Relaxed structures from a DFT study of C at the coincidence interface of Mo(110) with Ti-terminated TiN(111)

They can include metastable forms and reference structures, such as a clean host or a free molecule. Learned potentials proposed many of the starting structures, and made any amorphous part.

A periodic cell (CMo84N39Ti52), relaxed in r2SCAN with the first 40 atoms held:
176
Lattice="7.2762 2.5725 0 -1.819 12.8626 0 1.4082 1.3979 23.1221" pbc="T T T"
N 3.259 3.461 18.85
N 6.189 3.461 18.849
N 0.016 13.747 18.849
N 1.681 6.017 18.855
N 4.643 6.024 18.851
N 7.595 6.029 18.851
N 3.031 8.578 18.867
N 5.992 8.583 18.862
N 7.358 11.148 18.868
N 1.496 11.155 18.86
N 4.421 11.15 18.865
N 2.935 13.741 18.851
N 5.852 13.734 18.855
Ti 1.846 2.611 20.042
Ti 4.768 2.605 20.049
Ti 3.209 5.189 20.025
Ti 6.176 5.189 20.032
Ti 1.546 7.737 20.031
Ti 4.521 7.745 20.024
Ti 7.502 7.755 20.022
Ti 2.92 10.304 20.05
Ti 5.861 10.306 20.041
Ti -0.001 10.304 20.053
Ti 1.472 12.885 20.053
Ti 4.369 12.88 20.054
Ti 5.852 15.462 20.052
Mo 3.229 3.897 22.427
Mo 5.931 3.897 22.409
Mo 2.426 6.517 22.389
Mo 5.132 6.501 22.402
Mo 7.82 6.482 22.423
Mo 1.534 9.121 22.399
Mo 4.26 9.118 22.399
Mo 6.982 9.105 22.392
Mo 0.562 11.66 22.371
Mo 3.323 11.675 22.378
Mo 6.073 11.687 22.39
Mo -0.437 14.193 22.389
Mo 2.311 14.204 22.375
Mo 5.072 14.217 22.37
Mo 0.964 1.256 1.489
Mo 0.067 3.838 1.516
Mo 2.787 3.835 1.512
Mo 5.511 3.833 1.497
Mo 1.906 6.41 1.503
Mo 4.626 6.41 1.515
Mo 0.991 8.987 1.469
Mo 3.725 8.985 1.475
Mo 6.457 8.982 1.488
Mo 0.062 11.555 1.462
Mo 2.796 11.558 1.462
Mo 5.532 11.56 1.464
Mo 1.874 14.12 1.478
Mo 4.605 14.123 1.469
Mo 1.894 2.562 3.71
Mo 4.62 2.56 3.708
Mo 0.987 5.135 3.715
Mo 3.716 5.135 3.715
Mo 6.445 5.133 3.716
Mo 0.084 7.706 3.699
Mo 2.808 7.708 3.705
Mo 5.534 7.709 3.711
Mo -0.829 10.278 3.69
Mo 1.903 10.277 3.691
Mo 4.634 10.278 3.694
Mo 0.983 12.851 3.695
Mo 3.715 12.85 3.688
Mo 5.528 15.424 3.699
Mo 0.995 1.292 5.939
Mo 0.083 3.861 5.944
Mo 2.811 3.863 5.948
Mo 5.539 3.866 5.943
Mo 1.909 6.431 5.941
Mo 4.633 6.434 5.944
Mo 1 9 5.922
Mo 3.73 9.005 5.932
Mo 6.458 9.003 5.937
Mo 0.09 11.582 5.923
Mo 2.823 11.576 5.913
Mo 5.552 11.574 5.913
Mo 1.909 14.159 5.924
Mo 4.639 14.154 5.928
Mo 0.101 7.724 8.14
Mo -0.797 10.294 8.132
Mo 1.929 10.309 8.118
Mo 4.656 10.298 8.132
Mo 1.029 12.888 8.132
Mo 3.768 12.898 8.105
Mo 5.545 15.469 8.144
Mo 1.909 2.582 8.171
Mo 4.643 2.59 8.167
Mo 3.723 5.146 8.176
Mo 0.994 5.151 8.175
Mo 6.452 5.152 8.176
Mo 2.811 7.728 8.152
Mo 5.543 7.722 8.159
Mo 2.909 11.63 10.284
Mo 0.035 11.702 10.27
Mo 1.019 1.319 10.393
Mo 2.797 3.84 10.398
Mo 5.549 3.857 10.398
Mo 1.868 6.391 10.38
Mo 4.593 6.398 10.385
Mo 7.324 6.404 10.388
Mo 3.779 8.962 10.377
Mo 6.448 8.992 10.39
Mo 1.068 9.081 10.404
Mo 5.597 11.61 10.361
Mo 1.969 14.185 10.364
Mo 4.677 14.18 10.367
C 1.455 10.935 11.534
Ti 1.817 2.591 12.726
Ti 4.702 2.584 12.721
Ti 0.339 5.173 12.74
Ti 3.274 5.175 12.727
Ti 6.186 5.176 12.723
Ti 1.424 12.802 12.705
Ti 5.77 15.457 12.728
Ti 1.675 7.711 12.771
Ti 4.656 7.753 12.756
Ti 0.033 10.28 12.823
Ti 2.961 10.272 12.794
Ti 5.975 10.304 12.776
Ti 4.361 12.863 12.76
N 3.256 1.719 13.917
N 1.774 4.322 13.913
N 4.697 4.316 13.916
N 7.616 4.311 13.921
N 0.207 6.889 13.929
N 3.17 6.898 13.917
N 6.118 6.899 13.914
N 4.531 9.452 13.948
N 0 12.015 13.939
N 2.944 12.008 13.945
N 4.353 14.586 13.93
N 1.562 9.434 13.983
N 5.868 12.005 13.969
Ti 3.221 3.458 15.124
Ti 6.146 3.45 15.12
Ti 1.699 6.031 15.136
Ti 4.637 6.034 15.128
Ti 7.571 6.027 15.127
Ti 6.034 8.6 15.142
Ti -0.02 13.739 15.12
Ti 2.902 13.748 15.124
Ti 5.831 13.732 15.143
Ti 0.116 8.584 15.164
Ti 3.094 8.585 15.163
Ti 1.512 11.164 15.17
Ti 4.455 11.157 15.154
N 1.792 2.593 16.381
N 4.718 2.594 16.387
N 3.197 5.163 16.383
N 6.136 5.165 16.382
N 1.625 7.731 16.399
N 4.581 7.73 16.395
N 7.53 7.731 16.388
N 0.058 10.306 16.411
N 3.001 10.303 16.412
N 5.948 10.302 16.408
N 1.473 12.884 16.397
N 4.398 12.879 16.402
N 5.824 15.457 16.391
Ti 1.748 4.306 17.648
Ti 4.692 4.31 17.65
Ti 3.12 6.867 17.647
Ti 6.072 6.876 17.645
Ti 7.631 4.313 17.653
Ti 1.559 9.433 17.658
Ti 4.499 9.436 17.65
Ti 7.448 9.434 17.651
Ti 0.044 12.02 17.657
Ti 2.972 12.017 17.657
Ti 5.903 12.013 17.659
Ti 1.467 14.598 17.652
Ti 4.396 14.598 17.655

A periodic cell (CMo84N39Ti52), relaxed in r2SCAN with the first 40 atoms held:
176
Lattice="7.2762 2.5725 0 -1.819 12.8626 0 1.4082 1.3979 23.1221" pbc="T T T"
N 3.259 3.461 18.85
N 6.189 3.461 18.849
N 0.016 13.747 18.849
N 1.681 6.017 18.855
N 4.643 6.024 18.851
N 7.595 6.029 18.851
N 3.031 8.578 18.867
N 5.992 8.583 18.862
N 7.358 11.148 18.868
N 1.496 11.155 18.86
N 4.421 11.15 18.865
N 2.935 13.741 18.851
N 5.852 13.734 18.855
Ti 1.846 2.611 20.042
Ti 4.768 2.605 20.049
Ti 3.209 5.189 20.025
Ti 6.176 5.189 20.032
Ti 1.546 7.737 20.031
Ti 4.521 7.745 20.024
Ti 7.502 7.755 20.022
Ti 2.92 10.304 20.05
Ti 5.861 10.306 20.041
Ti -0.001 10.304 20.053
Ti 1.472 12.885 20.053
Ti 4.369 12.88 20.054
Ti 5.852 15.462 20.052
Mo 3.229 3.897 22.427
Mo 5.931 3.897 22.409
Mo 2.426 6.517 22.389
Mo 5.132 6.501 22.402
Mo 7.82 6.482 22.423
Mo 1.534 9.121 22.399
Mo 4.26 9.118 22.399
Mo 6.982 9.105 22.392
Mo 0.562 11.66 22.371
Mo 3.323 11.675 22.378
Mo 6.073 11.687 22.39
Mo -0.437 14.193 22.389
Mo 2.311 14.204 22.375
Mo 5.072 14.217 22.37
Mo 0.951 1.254 1.488
Mo 0.054 3.835 1.519
Mo 2.773 3.834 1.508
Mo 5.498 3.83 1.498
Mo 1.892 6.409 1.503
Mo 4.611 6.41 1.514
Mo 0.979 8.986 1.467
Mo 3.713 8.983 1.476
Mo 6.444 8.982 1.488
Mo 0.05 11.552 1.464
Mo 2.785 11.557 1.462
Mo 5.52 11.559 1.464
Mo 1.862 14.117 1.479
Mo 4.594 14.121 1.467
Mo 1.872 2.557 3.713
Mo 4.598 2.56 3.704
Mo 0.963 5.136 3.712
Mo 3.693 5.133 3.715
Mo 6.422 5.133 3.711
Mo 0.059 7.706 3.701
Mo 2.783 7.708 3.707
Mo 5.51 7.708 3.711
Mo -0.85 10.275 3.69
Mo 1.882 10.275 3.691
Mo 4.61 10.276 3.695
Mo 0.961 12.848 3.692
Mo 3.693 12.848 3.692
Mo 5.507 15.421 3.699
Mo 0.964 1.294 5.929
Mo 0.048 3.861 5.944
Mo 2.773 3.865 5.94
Mo 5.506 3.862 5.94
Mo 1.871 6.433 5.941
Mo 4.598 6.432 5.94
Mo 0.965 9.004 5.931
Mo 3.694 9.003 5.934
Mo 6.424 9.002 5.938
Mo 0.063 11.572 5.918
Mo 2.788 11.571 5.915
Mo 5.513 11.571 5.921
Mo 1.875 14.15 5.932
Mo 4.605 14.15 5.925
Mo 4.583 2.604 8.14
Mo 0.043 7.728 8.147
Mo 2.772 7.723 8.15
Mo -0.842 10.308 8.127
Mo 1.885 10.296 8.141
Mo 4.612 10.294 8.136
Mo 0.989 12.89 8.118
Mo 3.702 12.861 8.131
Mo 5.532 15.458 8.133
Mo 1.867 2.584 8.168
Mo 0.948 5.146 8.172
Mo 3.676 5.151 8.172
Mo 6.408 5.152 8.169
Mo 5.497 7.724 8.168
Mo 0.125 11.612 10.321
Mo 2.836 11.614 10.349
Mo 4.512 14.282 10.251
Mo 0.987 1.306 10.369
Mo 2.746 3.843 10.394
Mo 5.487 3.886 10.393
Mo 1.816 6.394 10.381
Mo 4.537 6.397 10.38
Mo 7.279 6.401 10.39
Mo 1.009 8.978 10.378
Mo 3.676 9.001 10.394
Mo 6.375 8.967 10.387
Mo 5.57 11.659 10.396
Mo 1.882 14.166 10.377
C 5.874 13.505 11.534
Ti 1.805 2.583 12.719
Ti 4.692 2.594 12.723
Ti 0.354 5.171 12.732
Ti 3.278 5.174 12.722
Ti 6.194 5.164 12.725
Ti 4.682 7.741 12.747
Ti 5.803 15.373 12.704
Ti 1.708 7.742 12.763
Ti 0.041 10.26 12.819
Ti 3.026 10.295 12.778
Ti 6.001 10.274 12.776
Ti 1.446 12.862 12.754
Ti 4.391 12.855 12.796
N 3.26 1.725 13.927
N 1.781 4.316 13.912
N 4.703 4.312 13.916
N 7.621 4.292 13.914
N 0.231 6.89 13.922
N 3.188 6.895 13.914
N 6.127 6.894 13.91
N 4.541 9.455 13.935
N 4.363 14.586 13.93
N 1.6 9.44 13.962
N 0.027 12.005 13.953
N 2.949 12.003 13.961
N 5.907 11.999 13.985
Ti 6.156 3.449 15.118
Ti 3.227 3.451 15.12
Ti 1.708 6.031 15.13
Ti 4.646 6.026 15.129
Ti 7.575 6.03 15.124
Ti 3.1 8.594 15.146
Ti 6.044 8.598 15.14
Ti -0.017 13.748 15.124
Ti 2.911 13.73 15.135
Ti 0.158 8.576 15.17
Ti 1.528 11.156 15.155
Ti 4.459 11.154 15.159
Ti 5.86 13.735 15.168
N 1.796 2.593 16.384
N 4.723 2.594 16.386
N 3.203 5.161 16.381
N 6.141 5.163 16.38
N 1.639 7.726 16.401
N 4.589 7.728 16.392
N 7.535 7.732 16.384
N 0.07 10.302 16.413
N 3.013 10.3 16.411
N 5.959 10.301 16.404
N 1.478 12.88 16.399
N 4.408 12.878 16.408
N 5.829 15.457 16.394
Ti 1.749 4.305 17.646
Ti 3.124 6.869 17.643
Ti 6.078 6.873 17.645
Ti 7.45 9.433 17.649
Ti 4.694 4.311 17.65
Ti 7.631 4.309 17.651
Ti 1.563 9.435 17.654
Ti 4.506 9.431 17.654
Ti 0.05 12.021 17.658
Ti 2.978 12.017 17.659
Ti 5.905 12.009 17.659
Ti 1.471 14.601 17.655
Ti 4.397 14.598 17.658

A periodic cell (CMo84N39Ti52), relaxed in r2SCAN with the first 40 atoms held:
176
Lattice="7.2762 2.5725 0 -1.819 12.8626 0 1.4082 1.3979 23.1221" pbc="T T T"
N 3.259 3.461 18.85
N 6.189 3.461 18.849
N 0.016 13.747 18.849
N 1.681 6.017 18.855
N 4.643 6.024 18.851
N 7.595 6.029 18.851
N 3.031 8.578 18.867
N 5.992 8.583 18.862
N 7.358 11.148 18.868
N 1.496 11.155 18.86
N 4.421 11.15 18.865
N 2.935 13.741 18.851
N 5.852 13.734 18.855
Ti 1.846 2.611 20.042
Ti 4.768 2.605 20.049
Ti 3.209 5.189 20.025
Ti 6.176 5.189 20.032
Ti 1.546 7.737 20.031
Ti 4.521 7.745 20.024
Ti 7.502 7.755 20.022
Ti 2.92 10.304 20.05
Ti 5.861 10.306 20.041
Ti -0.001 10.304 20.053
Ti 1.472 12.885 20.053
Ti 4.369 12.88 20.054
Ti 5.852 15.462 20.052
Mo 3.229 3.897 22.427
Mo 5.931 3.897 22.409
Mo 2.426 6.517 22.389
Mo 5.132 6.501 22.402
Mo 7.82 6.482 22.423
Mo 1.534 9.121 22.399
Mo 4.26 9.118 22.399
Mo 6.982 9.105 22.392
Mo 0.562 11.66 22.371
Mo 3.323 11.675 22.378
Mo 6.073 11.687 22.39
Mo -0.437 14.193 22.389
Mo 2.311 14.204 22.375
Mo 5.072 14.217 22.37
Mo 0.978 1.259 1.488
Mo 0.083 3.839 1.517
Mo 2.801 3.838 1.509
Mo 5.526 3.834 1.501
Mo 1.921 6.411 1.502
Mo 4.641 6.412 1.514
Mo 1.004 8.989 1.468
Mo 3.739 8.987 1.476
Mo 6.471 8.985 1.487
Mo 0.074 11.557 1.463
Mo 2.809 11.561 1.461
Mo 5.544 11.562 1.464
Mo 1.888 14.122 1.479
Mo 4.617 14.126 1.468
Mo 1.92 2.562 3.714
Mo 4.644 2.564 3.706
Mo 1.014 5.136 3.714
Mo 3.743 5.135 3.717
Mo 6.471 5.135 3.716
Mo 0.11 7.709 3.698
Mo 2.836 7.709 3.703
Mo 5.561 7.71 3.709
Mo -0.804 10.281 3.686
Mo 1.927 10.282 3.69
Mo 4.656 10.281 3.693
Mo 1.007 12.855 3.695
Mo 3.739 12.854 3.691
Mo 5.552 15.425 3.704
Mo 1.033 1.296 5.943
Mo 0.123 3.864 5.947
Mo 2.849 3.864 5.948
Mo 5.578 3.866 5.949
Mo 1.95 6.432 5.938
Mo 4.674 6.434 5.944
Mo 1.044 9.006 5.912
Mo 3.767 9.003 5.924
Mo 6.498 9.006 5.933
Mo 0.13 11.587 5.924
Mo 2.855 11.587 5.922
Mo 5.589 11.582 5.909
Mo 1.945 14.158 5.937
Mo 4.675 14.163 5.921
Mo 0.157 7.729 8.125
Mo 2.873 7.728 8.146
Mo -0.726 10.335 8.092
Mo 1.985 10.301 8.133
Mo 4.705 10.311 8.109
Mo 1.054 12.9 8.148
Mo 3.808 12.891 8.13
Mo 1.957 2.583 8.179
Mo 4.689 2.587 8.171
Mo 1.045 5.15 8.166
Mo 6.502 5.149 8.179
Mo 3.773 5.152 8.18
Mo 5.587 7.73 8.157
Mo 5.604 15.46 8.164
Mo 5.704 11.649 10.252
Mo 2.838 11.694 10.293
Mo 1.081 1.3 10.4
Mo 2.845 3.842 10.395
Mo 5.6 3.855 10.403
Mo 1.95 6.416 10.383
Mo 4.647 6.397 10.38
Mo 7.38 6.407 10.391
Mo 1.098 9.036 10.372
Mo 6.557 8.953 10.37
Mo 3.853 9.077 10.408
Mo 0.195 11.622 10.357
Mo 2.011 14.189 10.392
Mo 4.771 14.203 10.355
C 4.319 10.938 11.531
Ti 1.811 2.606 12.724
Ti 4.714 2.592 12.727
Ti 0.317 5.19 12.746
Ti 3.262 5.178 12.733
Ti 6.185 5.179 12.726
Ti 4.326 12.804 12.708
Ti 1.395 12.886 12.734
Ti 5.781 15.448 12.723
Ti 1.644 7.742 12.772
Ti 4.621 7.72 12.767
Ti 0.008 10.292 12.763
Ti 5.886 10.288 12.772
Ti 2.955 10.28 12.851
N 3.251 1.738 13.925
N 1.765 4.329 13.914
N 4.691 4.322 13.916
N 7.61 4.315 13.919
N 0.185 6.891 13.935
N 3.144 6.896 13.924
N 6.103 6.903 13.915
N -0.011 12.014 13.933
N 2.916 12.019 13.947
N 5.863 12.012 13.938
N 4.347 14.581 13.919
N 1.514 9.434 13.976
N 4.494 9.442 13.98
Ti 3.216 3.456 15.126
Ti 6.14 3.458 15.124
Ti 1.69 6.032 15.137
Ti 4.627 6.034 15.133
Ti 7.563 6.036 15.127
Ti -0.032 13.74 15.121
Ti 2.899 13.739 15.123
Ti 5.823 13.748 15.124
Ti 0.106 8.588 15.153
Ti 3.05 8.587 15.169
Ti 6.026 8.594 15.156
Ti 1.477 11.162 15.151
Ti 4.441 11.168 15.172
N 1.787 2.596 16.383
N 4.715 2.595 16.384
N 3.191 5.163 16.385
N 6.129 5.167 16.382
N 1.609 7.73 16.404
N 4.567 7.733 16.395
N 7.52 7.734 16.39
N 0.046 10.306 16.404
N 2.989 10.307 16.413
N 5.934 10.303 16.409
N 1.468 12.885 16.395
N 4.395 12.884 16.4
N 5.819 15.457 16.39
Ti 1.743 4.309 17.648
Ti 3.118 6.867 17.649
Ti 6.069 6.874 17.647
Ti 7.441 9.439 17.646
Ti 4.691 4.31 17.652
Ti 7.628 4.312 17.653
Ti 1.556 9.438 17.658
Ti 4.495 9.433 17.657
Ti 0.042 12.021 17.654
Ti 2.967 12.017 17.658
Ti 5.897 12.014 17.655
Ti 1.465 14.602 17.654
Ti 4.393 14.595 17.651

A periodic cell (CMo84N39Ti52), relaxed in r2SCAN with the first 40 atoms held:
176
Lattice="7.2762 2.5725 0 -1.819 12.8626 0 1.4082 1.3979 23.1221" pbc="T T T"
N 3.259 3.461 18.85
N 6.189 3.461 18.849
N 0.016 13.747 18.849
N 1.681 6.017 18.855
N 4.643 6.024 18.851
N 7.595 6.029 18.851
N 3.031 8.578 18.867
N 5.992 8.583 18.862
N 7.358 11.148 18.868
N 1.496 11.155 18.86
N 4.421 11.15 18.865
N 2.935 13.741 18.851
N 5.852 13.734 18.855
Ti 1.846 2.611 20.042
Ti 4.768 2.605 20.049
Ti 3.209 5.189 20.025
Ti 6.176 5.189 20.032
Ti 1.546 7.737 20.031
Ti 4.521 7.745 20.024
Ti 7.502 7.755 20.022
Ti 2.92 10.304 20.05
Ti 5.861 10.306 20.041
Ti -0.001 10.304 20.053
Ti 1.472 12.885 20.053
Ti 4.369 12.88 20.054
Ti 5.852 15.462 20.052
Mo 3.229 3.897 22.427
Mo 5.931 3.897 22.409
Mo 2.426 6.517 22.389
Mo 5.132 6.501 22.402
Mo 7.82 6.482 22.423
Mo 1.534 9.121 22.399
Mo 4.26 9.118 22.399
Mo 6.982 9.105 22.392
Mo 0.562 11.66 22.371
Mo 3.323 11.675 22.378
Mo 6.073 11.687 22.39
Mo -0.437 14.193 22.389
Mo 2.311 14.204 22.375
Mo 5.072 14.217 22.37
Mo 0.939 1.251 1.489
Mo 0.041 3.834 1.515
Mo 2.76 3.831 1.509
Mo 5.485 3.827 1.497
Mo 1.879 6.407 1.501
Mo 4.599 6.406 1.517
Mo 0.968 8.984 1.468
Mo 3.7 8.983 1.476
Mo 6.431 8.98 1.488
Mo 0.04 11.551 1.463
Mo 2.773 11.555 1.462
Mo 5.509 11.557 1.462
Mo 1.852 14.115 1.477
Mo 4.583 14.118 1.469
Mo 1.852 2.558 3.709
Mo 4.578 2.556 3.704
Mo 0.941 5.134 3.712
Mo 3.672 5.134 3.711
Mo 6.4 5.128 3.715
Mo 0.035 7.706 3.702
Mo 2.76 7.707 3.707
Mo 5.487 7.709 3.708
Mo -0.87 10.273 3.69
Mo 1.86 10.274 3.692
Mo 4.587 10.276 3.696
Mo 0.94 12.845 3.695
Mo 3.673 12.845 3.692
Mo 5.485 15.418 3.697
Mo 0.929 1.284 5.936
Mo 0.01 3.864 5.935
Mo 2.742 3.86 5.938
Mo 5.477 3.864 5.931
Mo 1.838 6.431 5.936
Mo 4.564 6.431 5.94
Mo 0.931 9.002 5.932
Mo 3.663 9 5.934
Mo 6.388 9.004 5.938
Mo 0.027 11.567 5.919
Mo 2.753 11.568 5.921
Mo 5.478 11.575 5.93
Mo 1.844 14.147 5.927
Mo 4.58 14.14 5.923
Mo 1.805 2.602 8.135
Mo 4.579 2.592 8.134
Mo 0.005 7.723 8.142
Mo 1.848 10.29 8.134
Mo 4.555 10.3 8.145
Mo 0.927 12.856 8.13
Mo 3.663 12.879 8.136
Mo 5.489 15.455 8.13
Mo 0.902 5.152 8.166
Mo 3.633 5.151 8.165
Mo 6.369 5.152 8.169
Mo 2.728 7.724 8.158
Mo 5.453 7.72 8.165
Mo -0.884 10.294 8.15
Mo 1.712 14.285 10.232
Mo 0.075 11.614 10.343
Mo 0.903 1.289 10.384
Mo 2.682 3.879 10.392
Mo 5.462 3.863 10.372
Mo 1.758 6.393 10.375
Mo 4.492 6.39 10.382
Mo 7.224 6.402 10.387
Mo 0.909 9.011 10.393
Mo 3.606 8.974 10.394
Mo 6.32 8.967 10.382
Mo 5.518 11.565 10.374
Mo 2.801 11.661 10.389
Mo 4.619 14.168 10.359
C 3.023 13.502 11.534
Ti 4.729 2.509 12.702
Ti 1.797 2.593 12.719
Ti 0.362 5.17 12.724
Ti 3.289 5.163 12.726
Ti 6.183 5.155 12.718
Ti 4.699 7.739 12.739
Ti 5.816 15.435 12.749
Ti 1.738 7.736 12.755
Ti 0.078 10.29 12.774
Ti 3.051 10.265 12.778
Ti 6.031 10.302 12.769
Ti 4.405 12.824 12.842
Ti 1.481 12.857 12.771
N 3.271 1.723 13.922
N 1.788 4.313 13.911
N 4.71 4.293 13.911
N 7.625 4.3 13.923
N 0.251 6.889 13.916
N 3.198 6.891 13.909
N 6.137 6.889 13.908
N 1.599 9.449 13.941
N 4.564 9.454 13.93
N 0.033 12.003 13.952
N 2.979 11.993 13.986
N 5.948 12.001 13.975
N 4.389 14.578 13.959
Ti 3.236 3.449 15.117
Ti 6.159 3.458 15.124
Ti 1.718 6.024 15.131
Ti 4.65 6.03 15.126
Ti 7.582 6.024 15.12
Ti 0.165 8.587 15.148
Ti 3.109 8.592 15.143
Ti 6.053 8.599 15.133
Ti -0.008 13.73 15.128
Ti 4.498 11.141 15.174
Ti 1.527 11.152 15.153
Ti 2.933 13.734 15.167
Ti 5.88 13.728 15.157
N 1.8 2.593 16.383
N 4.726 2.594 16.39
N 3.208 5.159 16.379
N 6.145 5.163 16.381
N 1.647 7.725 16.397
N 4.594 7.729 16.388
N 7.541 7.73 16.382
N 0.082 10.3 16.412
N 3.021 10.299 16.407
N 5.975 10.296 16.407
N 1.484 12.879 16.405
N 4.42 12.875 16.413
N 5.834 15.454 16.396
Ti 1.752 4.307 17.646
Ti 4.695 4.308 17.648
Ti 3.128 6.867 17.643
Ti 6.079 6.872 17.642
Ti 7.454 9.435 17.645
Ti 7.636 4.312 17.654
Ti 1.57 9.431 17.655
Ti 4.508 9.429 17.652
Ti 0.054 12.021 17.66
Ti 2.978 12.012 17.66
Ti 5.909 12.01 17.657
Ti 1.471 14.601 17.658
Ti 4.402 14.598 17.66

A periodic cell (CMo84N39Ti52), relaxed in r2SCAN with the first 40 atoms held:
176
Lattice="7.2762 2.5725 0 -1.819 12.8626 0 1.4082 1.3979 23.1221" pbc="T T T"
N 3.259 3.461 18.85
N 6.189 3.461 18.849
N 0.016 13.747 18.849
N 1.681 6.017 18.855
N 4.643 6.024 18.851
N 7.595 6.029 18.851
N 3.031 8.578 18.867
N 5.992 8.583 18.862
N 7.358 11.148 18.868
N 1.496 11.155 18.86
N 4.421 11.15 18.865
N 2.935 13.741 18.851
N 5.852 13.734 18.855
Ti 1.846 2.611 20.042
Ti 4.768 2.605 20.049
Ti 3.209 5.189 20.025
Ti 6.176 5.189 20.032
Ti 1.546 7.737 20.031
Ti 4.521 7.745 20.024
Ti 7.502 7.755 20.022
Ti 2.92 10.304 20.05
Ti 5.861 10.306 20.041
Ti -0.001 10.304 20.053
Ti 1.472 12.885 20.053
Ti 4.369 12.88 20.054
Ti 5.852 15.462 20.052
Mo 3.229 3.897 22.427
Mo 5.931 3.897 22.409
Mo 2.426 6.517 22.389
Mo 5.132 6.501 22.402
Mo 7.82 6.482 22.423
Mo 1.534 9.121 22.399
Mo 4.26 9.118 22.399
Mo 6.982 9.105 22.392
Mo 0.562 11.66 22.371
Mo 3.323 11.675 22.378
Mo 6.073 11.687 22.39
Mo -0.437 14.193 22.389
Mo 2.311 14.204 22.375
Mo 5.072 14.217 22.37
Mo 0.993 1.261 1.492
Mo 0.099 3.841 1.517
Mo 2.818 3.839 1.51
Mo 5.54 3.837 1.498
Mo -0.79 6.415 1.487
Mo 1.936 6.414 1.501
Mo 4.656 6.414 1.513
Mo 1.018 8.992 1.468
Mo 3.753 8.99 1.475
Mo 0.086 11.56 1.463
Mo 2.821 11.564 1.462
Mo 5.558 11.566 1.462
Mo 1.902 14.125 1.478
Mo 4.631 14.128 1.47
Mo 1.947 2.564 3.714
Mo 4.671 2.565 3.71
Mo 1.042 5.138 3.711
Mo 3.772 5.136 3.715
Mo 6.499 5.136 3.718
Mo 0.133 7.713 3.696
Mo 2.863 7.713 3.702
Mo 5.591 7.712 3.706
Mo -0.779 10.286 3.688
Mo 1.953 10.286 3.685
Mo 4.682 10.287 3.692
Mo 1.031 12.857 3.699
Mo 3.765 12.859 3.69
Mo 5.577 15.43 3.702
Mo 1.072 1.297 5.948
Mo 0.165 3.865 5.946
Mo 2.891 3.868 5.95
Mo 5.618 3.867 5.949
Mo 1.991 6.436 5.933
Mo 4.718 6.435 5.939
Mo 1.081 9.015 5.907
Mo 3.815 9.01 5.912
Mo 6.537 9.006 5.926
Mo 0.165 11.597 5.917
Mo 2.898 11.594 5.92
Mo 5.622 11.593 5.921
Mo 1.985 14.163 5.941
Mo 4.715 14.163 5.935
Mo 0.205 7.743 8.103
Mo 2.936 7.733 8.121
Mo -0.687 10.323 8.128
Mo 2.058 10.346 8.079
Mo 4.767 10.309 8.134
Mo 3.841 12.905 8.149
Mo 2.007 2.582 8.181
Mo 4.739 2.589 8.181
Mo 1.09 5.159 8.163
Mo 3.826 5.151 8.171
Mo 6.554 5.154 8.183
Mo 5.65 7.732 8.15
Mo 1.109 12.896 8.16
Mo 5.652 15.456 8.171
Mo 1.23 9.096 10.224
Mo 0.293 11.648 10.345
Mo 2.987 11.637 10.348
Mo 5.641 11.684 10.319
Mo 1.13 1.298 10.405
Mo 2.899 3.846 10.397
Mo 5.649 3.856 10.401
Mo 2.06 6.379 10.361
Mo 4.732 6.418 10.378
Mo 7.433 6.41 10.384
Mo 3.888 9.037 10.378
Mo 6.639 9.072 10.408
Mo 2.071 14.178 10.4
Mo 4.819 14.196 10.388
C -0.087 8.364 11.526
Ti 1.813 2.61 12.726
Ti 4.709 2.608 12.726
Ti 3.244 5.198 12.737
Ti 6.177 5.182 12.73
Ti -0.039 10.232 12.71
Ti 1.405 12.877 12.726
Ti 4.303 12.886 12.742
Ti 5.791 15.456 12.728
Ti 0.284 5.156 12.763
Ti 1.54 7.731 12.754
Ti 4.586 7.751 12.766
Ti 2.938 10.295 12.765
Ti 5.881 10.282 12.876
N 3.245 1.742 13.923
N 1.753 4.334 13.916
N 4.683 4.331 13.915
N 7.605 4.321 13.919
N 3.115 6.9 13.923
N 6.077 6.901 13.922
N 1.511 9.446 13.931
N -0.017 12.009 13.92
N 2.905 12.017 13.935
N 4.343 14.6 13.929
N 0.152 6.877 13.977
N 4.439 9.436 13.981
N 5.836 12.025 13.955
Ti 3.208 3.465 15.126
Ti 6.135 3.457 15.125
Ti 1.68 6.029 15.148
Ti 4.619 6.035 15.133
Ti 7.552 6.035 15.131
Ti 1.47 11.177 15.124
Ti -0.037 13.747 15.124
Ti 2.886 13.741 15.123
Ti 5.82 13.741 15.126
Ti 0.095 8.599 15.175
Ti 3.035 8.593 15.151
Ti 5.984 8.59 15.173
Ti 4.402 11.167 15.159
N 1.781 2.597 16.383
N 4.71 2.598 16.386
N 3.181 5.166 16.386
N 6.123 5.167 16.384
N 1.596 7.732 16.406
N 4.548 7.732 16.4
N 7.509 7.736 16.392
N 0.043 10.312 16.402
N 2.973 10.306 16.405
N 5.923 10.308 16.414
N 1.463 12.885 16.393
N 4.389 12.885 16.399
N 5.816 15.459 16.387
Ti 1.74 4.307 17.65
Ti 3.111 6.872 17.644
Ti 6.067 6.873 17.65
Ti 0.039 12.018 17.65
Ti 4.685 4.313 17.651
Ti 7.627 4.312 17.654
Ti 1.55 9.439 17.654
Ti 4.491 9.437 17.657
Ti 7.437 9.436 17.655
Ti 2.963 12.017 17.654
Ti 5.891 12.014 17.658
Ti 1.463 14.602 17.654
Ti 4.391 14.598 17.654
